Relaxed structures from a DFT study of gaseous Mo(EtCp)2; name: bis(ethylcyclopentadienyl)molybdenum

They can include metastable forms and fragments. An ion may have rearranged or come apart. Learned potentials proposed many of the starting structures.

The neutral form of Mo(EtCp)2 (14 C, 18 H and 1 Mo atoms, triplet), relaxed in ωB97X-D3(BJ):
33
pbc="F F F"
Mo 0.909 -0.212 -0.72
C -0.123 1.367 -2.047
C -0.083 1.924 -0.737
C -1.263 2.36 0.093
C -2.505 1.484 -0.069
C 1.285 2.024 -0.353
C 2.103 1.542 -1.43
C 1.221 1.131 -2.487
H -1.025 1.164 -2.624
H -1.511 3.402 -0.179
H -0.957 2.389 1.151
H -2.28 0.435 0.183
H -2.878 1.503 -1.105
H -3.32 1.83 0.585
H 1.642 2.422 0.598
H 3.191 1.551 -1.463
H 1.517 0.765 -3.47
C 0.015 -2.328 -0.676
C 0.146 -1.938 0.688
C -0.979 -1.839 1.686
C -0.822 -0.707 2.701
C 1.527 -1.692 0.935
C 2.261 -1.941 -0.272
C 1.317 -2.339 -1.28
H -0.923 -2.593 -1.165
H -1.927 -1.724 1.136
H -1.054 -2.803 2.219
H -0.73 0.265 2.192
H 0.079 -0.845 3.32
H -1.687 -0.663 3.38
H 1.956 -1.38 1.886
H 3.344 -1.896 -0.382
H 1.552 -2.658 -2.294

The cation of Mo(EtCp)2 (14 C, 18 H and 1 Mo atoms, charge +1, quartet), relaxed in ωB97X-D3(BJ):
33
pbc="F F F"
Mo 0.846 -0.199 -0.674
C 0.06 1.473 -2.067
C -0.134 1.925 -0.724
C -1.449 2.271 -0.074
C -2.556 1.246 -0.321
C 1.16 2.034 -0.129
C 2.141 1.672 -1.1
C 1.459 1.328 -2.3
H -0.728 1.294 -2.8
H -1.76 3.257 -0.459
H -1.284 2.407 1.006
H -2.28 0.257 0.082
H -2.771 1.128 -1.394
H -3.49 1.557 0.169
H 1.36 2.359 0.893
H 3.221 1.665 -0.95
H 1.924 1.011 -3.235
C -0.225 -2.255 -0.614
C 0.126 -1.925 0.731
C -0.825 -1.739 1.884
C -0.511 -0.527 2.761
C 1.553 -1.851 0.783
C 2.072 -2.155 -0.51
C 0.971 -2.402 -1.377
H -1.242 -2.39 -0.986
H -1.851 -1.673 1.489
H -0.793 -2.659 2.492
H -0.565 0.409 2.181
H 0.494 -0.594 3.206
H -1.232 -0.448 3.588
H 2.149 -1.625 1.668
H 3.127 -2.192 -0.785
H 1.031 -2.662 -2.434

The anion of Mo(EtCp)2 (14 C, 18 H and 1 Mo atoms, charge -1, doublet), relaxed in ωB97X-D3(BJ):
33
pbc="F F F"
Mo 0.499 0.098 0.476
C -0.166 1.689 -0.965
C -0.43 2.137 0.381
C -1.758 2.566 0.945
C -2.935 1.712 0.471
C 0.842 2.246 1.051
C 1.878 1.848 0.134
C 1.253 1.501 -1.116
H -0.913 1.537 -1.745
H -1.954 3.628 0.691
H -1.696 2.518 2.047
H -2.749 0.655 0.717
H -3.059 1.779 -0.623
H -3.883 2.034 0.936
H 0.987 2.6 2.072
H 2.949 1.845 0.337
H 1.771 1.21 -2.03
C 1.508 -1.782 1.187
C 0.795 -2.065 -0.033
C 1.397 -2.638 -1.288
C 0.728 -2.147 -2.573
C -0.606 -1.842 0.23
C -0.752 -1.403 1.594
C 0.559 -1.367 2.186
H 2.584 -1.894 1.328
H 2.468 -2.368 -1.311
H 1.356 -3.746 -1.259
H 0.762 -1.047 -2.611
H -0.333 -2.445 -2.609
H 1.223 -2.558 -3.471
H -1.422 -1.999 -0.477
H -1.692 -1.194 2.106
H 0.787 -1.109 3.221
